Relaxed structures from a DFT study of interstitial O in amorphous In-Ga-Zn oxide (In:Ga:Zn = 4:2:3)

They can include metastable forms and reference structures, such as a clean host or a free molecule. Learned potentials proposed many of the starting structures, and made any amorphous part.

A periodic cell (Ga16In32O97Zn24, charge -2), relaxed in r2SCAN:
169
Lattice="12.8314 0 0 0 12.8314 0 0 0 12.8314" pbc="T T T"
O 11.653 1.524 0.085
O 4.755 2.735 0.067
Zn 7.166 9.503 0.21
In 6.74 1.906 0.312
O 0.76 12.317 0.301
O 5.292 10.357 0.441
O 12.342 4.452 0.484
O 9.596 12.518 0.458
O 2.198 9.301 0.581
O 8.693 2.824 0.72
O 6.254 5.575 0.705
Zn 8.823 6.632 0.686
Zn 4.072 8.899 0.688
Zn 0.567 1.372 0.751
In 1.687 4.415 1.114
O 2.049 6.5 1.078
In 3.739 1.074 1.185
O 2.008 2.357 1.176
O 7.622 8 1.237
Zn 5.147 4.159 1.417
Zn 11.053 8.877 1.417
O 5.835 0.501 1.528
O 11.907 7.051 1.46
In 10.224 1.56 1.624
In 1.621 10.934 1.692
O 7.637 10.722 1.76
O 9.134 5.262 2.139
Zn 6.408 6.848 2.22
O 3.479 11.832 2.201
In 11.358 5.068 2.327
O 4.712 7.809 2.272
In 5.685 11.333 2.291
O 6.514 3.122 2.37
In 9.378 11.562 2.387
O 3.577 4.465 2.522
Zn 3.481 6.365 2.472
O 11.204 12.697 2.472
Ga 8.308 3.486 2.627
O 0.289 9.491 2.622
In 0.811 7.436 2.651
O 11.038 3.059 2.9
Zn 7.933 8.981 2.947
O 0.61 5.188 3.017
O 9.928 9.552 2.975
O 8.716 1.581 3.211
O 3.937 1.516 3.329
Zn 5.925 1.465 3.447
O 1.095 11.98 3.512
O 7.614 7.119 3.831
O 6.136 9.682 3.772
Ga 12.268 12.649 3.915
O 10.836 6.256 4.03
O 2.587 7.38 3.957
Zn 3.538 3.227 4.088
Ga 9.029 5.98 4.076
In 4.386 8.579 4.218
In 3.347 12.437 4.246
O 5.549 12.356 4.2
O 1.669 2.78 4.429
O 8.749 4.125 4.386
O 8.61 11.753 4.354
Ga 0.795 4.359 4.619
In 0.58 10.068 4.626
O 2.977 10.184 4.76
In 10.546 2.783 4.944
O 0.13 7.896 4.874
Ga 8.257 0.693 5.003
Zn 9.947 10.101 4.969
O 11.591 11.277 5.026
O 12.309 1.178 5.155
O 6.859 2.05 5.201
O 5.301 7.059 5.298
In 6.755 10.952 5.38
O 12.065 4.069 5.556
Ga 1.195 1.608 5.751
O 2.152 0.077 5.891
O 9.791 1.117 5.927
O 4.289 3.52 5.928
Zn 5.041 5.305 5.936
In 11.288 7.028 5.919
Zn 7.693 3.65 5.97
O 1.779 5.173 5.967
In 1.774 7.215 5.991
O 9.13 6.64 6.051
O 8.204 9.435 6.054
In 7.16 7.492 6.156
O 7.364 12.667 6.529
Zn 11.18 12.689 6.48
O 10.941 9.035 6.6
Ga 3.296 10.013 6.612
O 5.133 10.419 6.573
Zn 5.634 1.96 6.72
O 6.86 5.206 6.737
O 0.997 10.243 6.672
O 3.344 8.182 6.898
O 9.432 3.528 6.979
O 4.39 0.71 7.412
O 1.28 2.505 7.382
In 2.868 4.057 7.534
Zn 9.358 5.406 7.516
In 12.505 4.006 7.593
Ga 12.52 9.351 7.611
Zn 1.589 12.043 7.593
O 11.343 5.789 7.705
O 0.466 7.69 7.683
Zn 9.356 9.544 7.702
O 4.361 5.544 7.881
O 10.019 11.6 7.871
O 12.53 12.679 7.953
Ga 8.32 12.322 8.05
O 6.138 7.827 8.229
O 3.088 10.921 8.19
Ga 4.325 7.355 8.303
In 5.169 11.687 8.27
O 6.408 2.722 8.479
O 11.661 2.427 8.656
O 1.27 4.956 8.694
O 7.165 11.06 8.663
In 9.573 2.613 8.802
In 6.301 4.802 8.796
Ga 3.716 1.329 9.024
O 8.406 0.931 9.212
Ga 0.27 1.296 9.21
O 8.405 5.129 9.184
O 11.903 9.926 9.229
O 2.068 0.471 9.275
In 12.743 6.578 9.329
Ga 11.413 11.712 9.266
O 8.932 8.767 9.411
O 3.481 3.095 9.459
O 3.212 7.707 9.717
In 6.835 9.245 9.792
Zn 3.129 9.641 9.804
O 5.178 0.486 9.884
Ga 6.776 1.567 10.008
O 4.954 10.354 10.069
O 11 7.294 10.302
Zn 1.584 3.99 10.361
In 8.951 6.751 10.356
O 12.463 12.727 10.514
O 5.375 5.206 10.63
O 12.355 5.007 10.714
O 1.69 10.421 10.726
O 0.733 2.316 10.76
O 9.948 2.868 10.835
O 10.182 11.41 10.756
In 10.543 9.29 10.935
O 7.153 7.509 11.135
O 7.107 3.007 11.242
In 1.796 12.382 11.201
Zn 4.287 3.73 11.279
O 0.673 7.46 11.306
O 7.375 10.488 11.463
In 11.851 3.192 11.589
In 5.385 11.748 11.632
O 7.004 0.401 11.652
In 2.625 6.817 11.69
Zn 8.531 12.025 11.669
Ga 8.691 3.721 11.847
O 2.585 4.699 11.866
Ga 5.883 6.429 11.919
O 9.295 5.428 12.033
Zn 0.804 9.33 12.009
In 11.768 6.44 12.23
O 3.578 12.794 12.196
O 4.447 7.497 12.259
In 11.516 12.148 12.394
O 10.071 8.002 12.641
O 11.852 10.014 12.614

A periodic cell (Ga16In32O97Zn24, charge -2), relaxed in HSE06:
169
Lattice="12.8314 0 0 0 12.8314 0 0 0 12.8314" pbc="T T T"
O 11.649 1.526 0.084
O 4.769 2.737 0.064
Zn 7.157 9.513 0.221
In 6.74 1.897 0.303
O 0.758 12.304 0.298
O 5.287 10.37 0.448
O 12.344 4.459 0.494
O 9.617 12.5 0.46
O 2.207 9.344 0.557
Zn 0.576 1.364 0.723
O 8.692 2.801 0.705
O 6.245 5.596 0.704
Zn 8.806 6.608 0.692
Zn 4.068 8.902 0.68
In 1.687 4.419 1.112
O 2.02 6.5 1.086
In 3.746 1.086 1.181
O 2.012 2.365 1.151
O 7.639 8.008 1.243
Zn 5.164 4.158 1.415
Zn 11.02 8.858 1.392
O 5.829 0.506 1.52
O 11.899 7.05 1.463
In 10.225 1.551 1.614
In 1.63 10.934 1.702
O 7.631 10.737 1.766
O 9.137 5.242 2.147
Zn 6.404 6.87 2.217
O 3.475 11.843 2.208
In 11.354 5.066 2.326
O 4.702 7.816 2.28
In 5.685 11.343 2.289
O 6.53 3.121 2.364
In 9.372 11.567 2.387
O 3.584 4.48 2.508
Zn 3.454 6.381 2.469
O 11.185 12.703 2.491
Ga 8.322 3.467 2.63
O 0.348 9.471 2.648
In 0.794 7.419 2.675
O 11.016 3.061 2.883
O 0.597 5.189 3.025
Zn 7.929 8.988 2.951
O 9.926 9.565 2.956
O 8.714 1.571 3.198
O 3.943 1.517 3.322
Zn 5.932 1.469 3.442
O 1.086 11.961 3.512
O 7.624 7.111 3.831
O 6.128 9.689 3.775
Ga 12.265 12.631 3.916
O 10.83 6.238 4.036
O 2.579 7.385 3.973
Zn 3.532 3.233 4.069
Ga 9.025 5.963 4.083
In 4.387 8.573 4.216
In 3.361 12.438 4.239
O 5.55 12.352 4.19
O 8.609 11.753 4.345
O 1.665 2.795 4.412
O 8.764 4.107 4.393
Ga 0.795 4.367 4.626
In 0.591 10.062 4.632
O 3.002 10.182 4.769
In 10.56 2.776 4.917
O 0.123 7.887 4.899
Ga 8.264 0.69 5.005
Zn 9.944 10.109 4.963
O 11.594 11.266 5.029
O 12.328 1.162 5.148
O 6.862 2.039 5.213
O 5.315 7.081 5.308
In 6.756 10.952 5.375
O 12.07 4.036 5.554
Ga 1.21 1.615 5.73
O 2.171 0.088 5.871
O 9.809 1.129 5.898
O 4.274 3.537 5.923
In 11.273 7.021 5.913
Zn 7.716 3.638 5.986
O 1.767 5.191 5.972
Zn 5.049 5.32 5.954
In 1.767 7.226 6.007
O 9.126 6.628 6.056
O 8.203 9.432 6.053
In 7.17 7.491 6.156
O 7.394 12.646 6.516
Zn 11.194 12.693 6.48
O 10.941 9.013 6.606
Ga 3.332 10.011 6.609
O 5.151 10.446 6.585
Zn 5.601 1.994 6.719
O 6.859 5.197 6.737
O 0.984 10.236 6.665
O 3.34 8.185 6.906
O 9.429 3.518 7.024
O 1.307 2.525 7.343
O 4.393 0.714 7.434
In 2.862 4.073 7.529
Zn 9.37 5.4 7.537
In 12.518 3.985 7.58
Ga 12.522 9.334 7.607
Zn 1.591 12.043 7.571
O 11.364 5.772 7.679
O 0.482 7.688 7.714
Zn 9.363 9.534 7.704
O 4.36 5.548 7.89
O 10.02 11.611 7.877
O 12.536 12.669 7.965
Ga 8.317 12.315 8.051
O 6.135 7.852 8.226
O 3.09 10.925 8.174
Ga 4.333 7.358 8.305
In 5.162 11.7 8.282
O 6.382 2.736 8.486
O 11.687 2.406 8.64
O 1.251 4.939 8.697
O 7.15 11.081 8.677
In 9.616 2.566 8.802
In 6.313 4.808 8.796
Ga 3.708 1.335 9.034
O 8.396 0.939 9.195
Ga 0.26 1.268 9.249
O 8.377 5.21 9.185
O 11.892 9.918 9.216
O 2.063 0.478 9.299
In 12.717 6.554 9.321
Ga 11.414 11.699 9.265
O 8.927 8.782 9.427
O 3.46 3.1 9.458
O 3.238 7.713 9.726
In 6.832 9.261 9.791
Zn 3.13 9.646 9.795
O 5.17 0.501 9.894
Ga 6.768 1.572 9.998
O 4.951 10.377 10.073
O 10.99 7.292 10.289
Zn 1.595 3.966 10.354
In 8.935 6.777 10.389
O 12.463 12.709 10.522
O 5.395 5.203 10.629
O 12.342 5.021 10.736
O 1.68 10.421 10.708
O 0.703 2.32 10.775
O 9.965 2.897 10.817
O 10.191 11.399 10.759
In 10.554 9.285 10.92
O 7.13 7.534 11.141
O 7.115 2.988 11.238
In 1.812 12.357 11.21
Zn 4.288 3.743 11.278
O 0.673 7.458 11.305
O 7.363 10.488 11.466
In 11.848 3.212 11.61
In 5.388 11.753 11.637
O 7 0.394 11.652
In 2.611 6.812 11.679
Zn 8.53 12.013 11.678
Ga 8.689 3.709 11.838
O 2.578 4.707 11.861
Ga 5.871 6.438 11.914
O 9.252 5.42 12.03
Zn 0.806 9.334 12.005
In 11.78 6.458 12.229
O 3.579 12.791 12.204
O 4.418 7.473 12.274
In 11.519 12.136 12.389
O 10.075 7.974 12.613
O 11.839 10.005 12.607
